Relaxed structures: Cmcm Y3Ge4(001) on P-6m2 InSe(0001)

4 cells of Y3Ge4(001) on 6 of InSe(0001), with [100] along [11-20]; the film is strained by −1.0% and −1.6% in the plane and +1.2% along its normal. The learned potential PET-MAD placed the film on the substrate, for up to three pairs of terminations. DFT then relaxed up to 6 Å on each side of the interface, with the rest of the substrate held and the rest of the film rigid, and the same atoms of each slab alone.

The interface (32 Ge, 48 In, 48 Se and 24 Y atoms), relaxed in r2SCAN+rVV10:
152
Lattice="4.026 0 0 0 20.9196 0 0 0 60.48" pbc="T T F"
Se 0.005 0.007 7.153
Se 2.018 3.493 7.153
Se 0.005 6.98 7.153
Se 2.018 10.467 7.153
Se 0.005 13.953 7.153
Se 2.018 17.44 7.153
In 0.005 2.331 8.425
In 2.018 5.817 8.425
In 0.005 9.304 8.425
In 2.018 12.79 8.425
In 0.005 16.277 8.425
In 2.018 19.764 8.425
In 0 2.324 11.214
In 2.013 5.811 11.214
In 0 9.298 11.214
In 2.013 12.784 11.214
In 0 16.271 11.214
In 2.013 19.757 11.214
Se 0 0 12.482
Se 2.013 3.487 12.482
Se 0 6.973 12.482
Se 2.013 10.46 12.482
Se 0 13.946 12.482
Se 2.013 17.433 12.482
Se 2.013 1.162 15.604
Se 0 4.649 15.604
Se 2.013 8.135 15.604
Se 0 11.622 15.604
Se 2.013 15.109 15.604
Se 0 18.595 15.604
In 0 0 16.872
In 2.013 3.487 16.872
In 0 6.973 16.872
In 2.013 10.46 16.872
In 0 13.946 16.872
In 2.013 17.433 16.872
In 0 0 19.659
In 2.013 3.487 19.659
In 0 6.973 19.659
In 2.013 10.46 19.659
In 0 13.946 19.659
In 2.013 17.433 19.659
Se 2.013 1.162 20.927
Se 0 4.649 20.927
Se 2.013 8.135 20.927
Se 0 11.622 20.927
Se 2.013 15.109 20.927
Se 0 18.595 20.927
Se 0 0 24.049
Se 2.013 3.487 24.049
Se 0 6.973 24.049
Se 2.013 10.46 24.049
Se 0 13.946 24.049
Se 2.013 17.433 24.049
In 0 2.324 25.317
In 2.013 5.811 25.317
In 0 9.298 25.317
In 2.013 12.784 25.317
In 0 16.271 25.317
In 2.013 19.757 25.317
In 0 2.324 28.105
In 2.013 5.811 28.105
In 0 9.298 28.105
In 2.013 12.784 28.105
In 0 16.271 28.105
In 2.013 19.757 28.105
Se 0 0 29.372
Se 2.013 3.487 29.372
Se 0 6.973 29.372
Se 2.013 10.46 29.372
Se 0 13.946 29.372
Se 2.013 17.433 29.372
Se 2.013 1.162 32.494
Se 0 4.649 32.494
Se 2.013 8.135 32.494
Se 0 11.622 32.494
Se 2.013 15.109 32.494
Se 0 18.595 32.494
In 0.009 0.015 33.687
In 4.003 6.918 33.724
In 2.004 10.476 33.687
In 2.038 17.376 33.725
In 2.08 3.532 33.912
In 3.958 13.992 33.917
In 0.339 0.073 36.455
In 3.445 6.901 36.487
In 1.688 10.535 36.456
In 2.618 17.354 36.487
In 1.191 3.705 36.778
In 0.853 14.167 36.776
Se 2.366 1.267 37.731
Se 1.422 8.212 37.657
Se 3.688 11.728 37.728
Se 0.615 18.67 37.654
Se 3.107 5.172 38.49
Se 2.962 15.634 38.499
Y 1.099 6.568 40.221
Y 0.948 17.032 40.219
Y 2.978 1.267 40.544
Y 3.097 11.723 40.544
Ge 0.98 3.364 40.782
Ge 3.111 8.698 40.779
Ge 1.07 13.82 40.78
Ge 2.963 19.161 40.78
Ge 3.087 7.072 42.647
Ge 2.987 17.533 42.646
Ge 1 1.827 42.758
Y 3.016 4.204 42.775
Y 1.07 9.413 42.817
Ge 1.05 12.286 42.758
Y 3.06 14.663 42.772
Y 0.979 19.875 42.817
Ge 1.013 3.44 44.807
Ge 3.062 8.647 44.802
Ge 1.037 13.9 44.806
Ge 3.013 19.107 44.801
Y 3.027 1.237 45.021
Y 1.039 6.468 45.022
Y 3.049 11.697 45.02
Y 1.011 16.928 45.022
Ge 3.038 4.649 46.377
Ge 1.025 9.879 46.377
Ge 3.038 15.109 46.377
Ge 1.025 20.339 46.377
Y 1.024 2.897 47.753
Y 3.037 8.127 47.753
Y 1.024 13.357 47.753
Y 3.037 18.587 47.753
Ge 3.038 0.687 47.952
Ge 1.025 5.917 47.952
Ge 3.038 11.147 47.952
Ge 1.025 16.377 47.952
Y 3.038 5.163 49.923
Y 1.025 10.393 49.923
Y 3.038 15.623 49.923
Y 1.025 20.853 49.923
Ge 3.036 2.333 50.007
Ge 1.023 7.562 50.007
Ge 3.036 12.792 50.007
Ge 1.023 18.022 50.007
Ge 3.036 0.682 51.949
Ge 1.023 5.912 51.949
Ge 3.036 11.142 51.949
Ge 1.023 16.372 51.949
Y 1.021 2.946 52.201
Y 3.034 8.176 52.201
Y 1.021 13.406 52.201
Y 3.034 18.636 52.201
Ge 1.023 0.009 53.305
Ge 3.036 5.239 53.305
Ge 1.023 10.469 53.305
Ge 3.036 15.698 53.305

The strained slab of Cmcm Y3Ge4(001) alone (32 Ge and 24 Y atoms), relaxed in r2SCAN+rVV10:
56
Lattice="4.026 0 0 0 20.9196 0 0 0 25.92" pbc="T T F"
Y 3.039 1.284 6.68
Ge 1.024 3.413 6.688
Y 1.026 6.514 6.68
Ge 3.037 8.644 6.688
Y 3.039 11.744 6.681
Ge 1.025 13.873 6.688
Y 1.026 16.974 6.681
Ge 3.038 19.103 6.687
Ge 1.026 1.851 8.708
Ge 3.039 7.082 8.709
Ge 1.026 12.312 8.709
Ge 3.039 17.541 8.709
Y 3.038 4.207 8.767
Y 1.025 9.437 8.768
Y 3.038 14.667 8.768
Y 1.025 19.896 8.767
Ge 1.026 3.501 10.793
Ge 3.038 8.731 10.793
Ge 1.026 13.961 10.793
Ge 3.038 19.191 10.793
Y 3.038 1.303 10.971
Y 1.026 6.533 10.971
Y 3.039 11.763 10.971
Y 1.026 16.993 10.971
Ge 3.039 4.716 12.335
Ge 1.026 9.946 12.335
Ge 3.039 15.176 12.335
Ge 1.026 20.405 12.335
Y 1.025 2.964 13.71
Y 3.038 8.194 13.71
Y 1.025 13.424 13.71
Y 3.038 18.654 13.71
Ge 3.039 0.754 13.909
Ge 1.026 5.984 13.909
Ge 3.039 11.213 13.909
Ge 1.026 16.443 13.909
Y 1.026 0 15.881
Y 3.039 5.23 15.881
Y 1.026 10.46 15.881
Y 3.039 15.69 15.881
Ge 3.037 2.399 15.964
Ge 1.024 7.629 15.964
Ge 3.037 12.859 15.964
Ge 1.024 18.089 15.964
Ge 3.036 0.749 17.907
Ge 1.023 5.979 17.907
Ge 3.036 11.209 17.907
Ge 1.023 16.439 17.907
Y 1.022 3.013 18.159
Y 3.035 8.243 18.159
Y 1.022 13.473 18.159
Y 3.035 18.703 18.159
Ge 1.024 0.075 19.263
Ge 3.037 5.305 19.263
Ge 1.024 10.535 19.263
Ge 3.037 15.765 19.263

The interface (32 Ge, 48 In, 48 Se and 24 Y atoms), relaxed in r2SCAN+rVV10:
152
Lattice="4.026 0 0 0 20.9196 0 0 0 60.48" pbc="T T F"
Se 0.005 0.007 7.317
Se 2.018 3.493 7.317
Se 0.005 6.98 7.317
Se 2.018 10.467 7.317
Se 0.005 13.953 7.317
Se 2.018 17.44 7.317
In 0.005 2.331 8.588
In 2.018 5.817 8.588
In 0.005 9.304 8.588
In 2.018 12.79 8.588
In 0.005 16.277 8.588
In 2.018 19.764 8.588
In 0 2.324 11.378
In 2.013 5.811 11.378
In 0 9.298 11.378
In 2.013 12.784 11.378
In 0 16.271 11.378
In 2.013 19.757 11.378
Se 0 0 12.646
Se 2.013 3.487 12.646
Se 0 6.973 12.646
Se 2.013 10.46 12.646
Se 0 13.946 12.646
Se 2.013 17.433 12.646
Se 2.013 1.162 15.767
Se 0 4.649 15.767
Se 2.013 8.135 15.767
Se 0 11.622 15.767
Se 2.013 15.109 15.767
Se 0 18.595 15.767
In 0 0 17.035
In 2.013 3.487 17.035
In 0 6.973 17.035
In 2.013 10.46 17.035
In 0 13.946 17.035
In 2.013 17.433 17.035
In 0 0 19.823
In 2.013 3.487 19.823
In 0 6.973 19.823
In 2.013 10.46 19.823
In 0 13.946 19.823
In 2.013 17.433 19.823
Se 2.013 1.162 21.091
Se 0 4.649 21.091
Se 2.013 8.135 21.091
Se 0 11.622 21.091
Se 2.013 15.109 21.091
Se 0 18.595 21.091
Se 0 0 24.213
Se 2.013 3.487 24.213
Se 0 6.973 24.213
Se 2.013 10.46 24.213
Se 0 13.946 24.213
Se 2.013 17.433 24.213
In 0 2.324 25.48
In 2.013 5.811 25.48
In 0 9.298 25.48
In 2.013 12.784 25.48
In 0 16.271 25.48
In 2.013 19.757 25.48
In 0 2.324 28.268
In 2.013 5.811 28.268
In 0 9.298 28.268
In 2.013 12.784 28.268
In 0 16.271 28.268
In 2.013 19.757 28.268
Se 0 0 29.536
Se 2.013 3.487 29.536
Se 0 6.973 29.536
Se 2.013 10.46 29.536
Se 0 13.946 29.536
Se 2.013 17.433 29.536
Se 2.013 1.162 32.658
Se 0 4.649 32.658
Se 2.013 8.135 32.658
Se 0 11.622 32.658
Se 2.013 15.109 32.658
Se 0 18.595 32.658
In 2.005 3.483 33.889
In 4.019 6.974 33.905
In 0.008 13.942 33.89
In 2.021 17.432 33.905
In 0.003 0.004 33.962
In 2.009 10.465 33.965
In 1.772 3.492 36.626
In 0.261 13.95 36.627
In 3.821 6.921 36.687
In 2.238 17.38 36.685
In 4.005 0.036 36.837
In 2.067 10.496 36.843
Se 3.778 4.603 37.941
Se 2.28 15.064 37.941
Se 1.796 8.079 38.044
Se 0.236 18.541 38.04
Se 1.99 1.28 38.121
Se 0.056 11.745 38.131
Ge 1.1 4.586 40.74
Ge 0.919 15.048 40.737
Ge 3.074 9.786 40.792
Ge 2.969 20.241 40.785
Y 3.019 2.322 40.942
Y 3.024 12.783 40.936
Y 1.073 7.585 41.007
Y 0.945 18.044 41.007
Ge 0.971 0.335 42.107
Ge 3.105 5.551 42.083
Ge 1.046 10.803 42.118
Ge 2.939 16.01 42.082
Y 1.034 3.952 43.764
Y 3.029 9.19 43.789
Y 0.983 14.411 43.761
Y 3.015 19.649 43.787
Ge 3.033 1.788 43.962
Ge 1.017 7.013 43.974
Ge 3.009 12.249 43.962
Ge 0.999 17.473 43.974
Y 1.008 0.983 45.946
Ge 3.022 3.368 45.943
Y 3.021 6.213 45.946
Ge 1.009 8.598 45.943
Y 1.008 11.443 45.946
Ge 3.022 13.827 45.943
Y 3.021 16.673 45.946
Ge 1.009 19.057 45.943
Ge 3.02 1.729 47.965
Ge 1.007 6.959 47.965
Ge 3.02 12.189 47.965
Ge 1.007 17.419 47.965
Y 1.011 3.936 48.163
Y 3.023 9.166 48.163
Y 1.011 14.395 48.163
Y 3.023 19.625 48.163
Ge 1.012 0.467 49.562
Ge 3.025 5.697 49.562
Ge 1.012 10.927 49.562
Ge 3.025 16.156 49.562
Y 3.024 2.232 50.92
Y 1.011 7.462 50.92
Y 3.024 12.692 50.92
Y 1.011 17.922 50.92
Ge 1.01 4.447 51.124
Ge 3.023 9.677 51.124
Ge 1.01 14.907 51.124
Ge 3.023 20.137 51.124
Y 3.025 5.157 53.144
Y 1.012 10.387 53.144
Y 3.025 15.617 53.144
Y 1.012 20.847 53.144
Ge 1.006 2.949 53.177
Ge 3.019 8.178 53.177
Ge 1.006 13.408 53.177
Ge 3.019 18.638 53.177

The strained slab of Cmcm Y3Ge4(001) alone (32 Ge and 24 Y atoms), relaxed in r2SCAN+rVV10:
56
Lattice="4.026 0 0 0 20.9196 0 0 0 25.92" pbc="T T F"
Ge 1.007 4.2 6.613
Ge 3.02 9.43 6.61
Ge 1.007 14.659 6.612
Ge 3.02 19.887 6.607
Y 3.02 2.079 7.2
Y 1.007 7.308 7.199
Y 3.02 12.539 7.2
Y 1.007 17.767 7.198
Ge 3.02 5.183 7.843
Ge 1.008 10.411 7.839
Ge 3.021 15.642 7.841
Ge 1.007 20.87 7.836
Y 1.008 3.981 9.825
Y 3.021 9.211 9.824
Y 1.008 14.441 9.824
Y 3.021 19.67 9.823
Ge 3.02 1.794 10.109
Ge 1.007 7.024 10.109
Ge 3.02 12.254 10.109
Ge 1.007 17.484 10.109
Y 1.007 1.018 12.044
Ge 3.022 3.402 12.042
Y 3.02 6.248 12.044
Ge 1.009 8.632 12.042
Y 1.007 11.477 12.044
Ge 3.022 13.862 12.042
Y 3.02 16.707 12.044
Ge 1.009 19.092 12.042
Ge 3.02 1.764 14.064
Ge 1.007 6.993 14.064
Ge 3.02 12.223 14.064
Ge 1.007 17.453 14.064
Y 1.01 3.97 14.262
Y 3.023 9.2 14.262
Y 1.01 14.43 14.262
Y 3.023 19.66 14.262
Ge 1.012 0.501 15.661
Ge 3.025 5.731 15.661
Ge 1.012 10.961 15.661
Ge 3.025 16.191 15.661
Y 3.023 2.267 17.019
Y 1.01 7.497 17.019
Y 3.023 12.726 17.019
Y 1.01 17.956 17.019
Ge 1.01 4.482 17.223
Ge 3.023 9.712 17.223
Ge 1.01 14.941 17.223
Ge 3.023 20.171 17.223
Y 3.024 5.191 19.243
Y 1.011 10.421 19.243
Y 3.024 15.651 19.243
Y 1.011 20.881 19.243
Ge 1.006 2.983 19.276
Ge 3.019 8.213 19.276
Ge 1.006 13.443 19.276
Ge 3.019 18.673 19.276

The interface (32 Ge, 48 In, 48 Se and 24 Y atoms), relaxed in r2SCAN+rVV10:
152
Lattice="4.026 0 0 0 20.9196 0 0 0 60.48" pbc="T T F"
Se 0.005 0.007 7.325
Se 2.018 3.493 7.325
Se 0.005 6.98 7.325
Se 2.018 10.467 7.325
Se 0.005 13.953 7.325
Se 2.018 17.44 7.325
In 0.005 2.331 8.596
In 2.018 5.817 8.596
In 0.005 9.304 8.596
In 2.018 12.79 8.596
In 0.005 16.277 8.596
In 2.018 19.764 8.596
In 0 2.324 11.386
In 2.013 5.811 11.386
In 0 9.298 11.386
In 2.013 12.784 11.386
In 0 16.271 11.386
In 2.013 19.757 11.386
Se 0 0 12.653
Se 2.013 3.487 12.653
Se 0 6.973 12.653
Se 2.013 10.46 12.653
Se 0 13.946 12.653
Se 2.013 17.433 12.653
Se 2.013 1.162 15.775
Se 0 4.649 15.775
Se 2.013 8.135 15.775
Se 0 11.622 15.775
Se 2.013 15.109 15.775
Se 0 18.595 15.775
In 0 0 17.043
In 2.013 3.487 17.043
In 0 6.973 17.043
In 2.013 10.46 17.043
In 0 13.946 17.043
In 2.013 17.433 17.043
In 0 0 19.831
In 2.013 3.487 19.831
In 0 6.973 19.831
In 2.013 10.46 19.831
In 0 13.946 19.831
In 2.013 17.433 19.831
Se 2.013 1.162 21.099
Se 0 4.649 21.099
Se 2.013 8.135 21.099
Se 0 11.622 21.099
Se 2.013 15.109 21.099
Se 0 18.595 21.099
Se 0 0 24.221
Se 2.013 3.487 24.221
Se 0 6.973 24.221
Se 2.013 10.46 24.221
Se 0 13.946 24.221
Se 2.013 17.433 24.221
In 0 2.324 25.488
In 2.013 5.811 25.488
In 0 9.298 25.488
In 2.013 12.784 25.488
In 0 16.271 25.488
In 2.013 19.757 25.488
In 0 2.324 28.276
In 2.013 5.811 28.276
In 0 9.298 28.276
In 2.013 12.784 28.276
In 0 16.271 28.276
In 2.013 19.757 28.276
Se 0 0 29.544
Se 2.013 3.487 29.544
Se 0 6.973 29.544
Se 2.013 10.46 29.544
Se 0 13.946 29.544
Se 2.013 17.433 29.544
Se 2.013 1.162 32.666
Se 0 4.649 32.666
Se 2.013 8.135 32.666
Se 0 11.622 32.666
Se 2.013 15.109 32.666
Se 0 18.595 32.666
In 2.021 3.485 33.907
In 0.006 6.978 33.906
In 4.018 13.943 33.913
In 2.007 17.436 33.923
In 4.025 0.002 33.966
In 2.013 10.463 33.955
In 2.107 3.454 36.664
In 0.118 6.964 36.668
In 3.929 13.915 36.676
In 1.904 17.419 36.706
In 4 -0.001 36.809
In 2.034 10.459 36.777
Se 0.101 4.638 37.903
Se 1.907 15.085 37.932
Se 2.139 8.082 37.99
Se 3.909 18.54 38.04
Se 1.99 1.203 38.075
Se 0.017 11.643 38.051
Ge 1.154 9.583 40.848
Ge 3.256 14.818 40.839
Ge 1.251 20.009 40.838
Ge 3.179 4.291 40.882
Y 3.254 17.975 41.824
Ge 3.254 0.118 41.936
Y 1.219 2.273 41.852
Ge 1.171 5.366 41.911
Y 3.18 7.537 41.865
Y 1.186 12.75 41.87
Ge 3.177 10.596 41.961
Ge 1.239 15.798 41.973
Ge 3.215 1.684 44.06
Y 3.206 4.535 44.143
Ge 1.188 6.909 44.059
Y 1.191 9.765 44.14
Ge 3.217 12.149 44.069
Ge 1.219 17.378 44.051
Y 1.214 20.227 44.13
Y 3.227 14.998 44.151
Ge 3.215 0.085 46.095
Ge 1.202 5.315 46.095
Ge 3.215 10.544 46.095
Ge 1.202 15.774 46.095
Y 1.205 2.292 46.294
Y 3.218 7.521 46.294
Y 1.205 12.751 46.294
Y 3.218 17.981 46.294
Ge 3.218 4.047 47.67
Ge 1.205 9.277 47.67
Ge 3.218 14.507 47.67
Ge 1.205 19.737 47.67
Y 3.217 0.591 49.043
Y 1.204 5.821 49.043
Y 3.217 11.05 49.043
Y 1.204 16.28 49.043
Ge 1.204 2.798 49.215
Ge 3.217 8.028 49.215
Ge 1.204 13.258 49.215
Ge 3.217 18.487 49.215
Ge 1.205 1.162 51.288
Y 3.22 3.515 51.251
Ge 3.218 6.391 51.288
Y 1.207 8.745 51.251
Ge 1.205 11.621 51.288
Y 3.22 13.975 51.251
Ge 3.218 16.851 51.288
Y 1.207 19.204 51.251
Y 3.218 0.612 53.341
Ge 1.206 2.748 53.316
Y 1.205 5.842 53.341
Ge 3.219 7.978 53.316
Y 3.218 11.072 53.341
Ge 1.206 13.208 53.316
Y 1.205 16.302 53.341
Ge 3.219 18.437 53.316

The strained slab of Cmcm Y3Ge4(001) alone (32 Ge and 24 Y atoms), relaxed in r2SCAN+rVV10:
56
Lattice="4.026 0 0 0 20.9196 0 0 0 25.92" pbc="T T F"
Ge 3.22 4.296 6.739
Ge 1.207 9.526 6.739
Ge 3.22 14.756 6.739
Ge 1.207 19.986 6.739
Y 1.207 2.25 7.832
Y 3.22 7.48 7.832
Y 1.207 12.71 7.832
Y 3.22 17.94 7.832
Ge 3.22 0.072 7.851
Ge 1.207 5.302 7.851
Ge 3.22 10.532 7.851
Ge 1.207 15.761 7.851
Ge 3.221 1.605 9.983
Y 3.22 4.464 10.047
Ge 1.208 6.835 9.983
Y 1.207 9.694 10.047
Ge 3.221 12.065 9.983
Y 3.22 14.923 10.047
Ge 1.208 17.295 9.983
Y 1.207 20.153 10.047
Ge 3.218 0.01 12.014
Ge 1.205 5.24 12.014
Ge 3.218 10.47 12.014
Ge 1.205 15.7 12.014
Y 1.209 2.217 12.212
Y 3.222 7.447 12.212
Y 1.209 12.677 12.212
Y 3.222 17.907 12.212
Ge 3.221 3.973 13.588
Ge 1.208 9.203 13.588
Ge 3.221 14.433 13.588
Ge 1.208 19.663 13.588
Y 3.221 0.516 14.962
Y 1.208 5.746 14.962
Y 3.221 10.976 14.962
Y 1.208 16.206 14.962
Ge 1.207 2.723 15.133
Ge 3.22 7.953 15.133
Ge 1.207 13.183 15.133
Ge 3.22 18.413 15.133
Ge 1.208 1.087 17.207
Y 3.223 3.44 17.17
Ge 3.221 6.317 17.207
Y 1.21 8.67 17.17
Ge 1.208 11.547 17.207
Y 3.223 13.9 17.17
Ge 3.221 16.777 17.207
Y 1.21 19.13 17.17
Ge 1.21 2.673 19.235
Ge 3.223 7.903 19.235
Ge 1.21 13.133 19.235
Ge 3.223 18.363 19.235
Y 3.222 0.538 19.26
Y 1.209 5.768 19.26
Y 3.222 10.997 19.26
Y 1.209 16.227 19.26
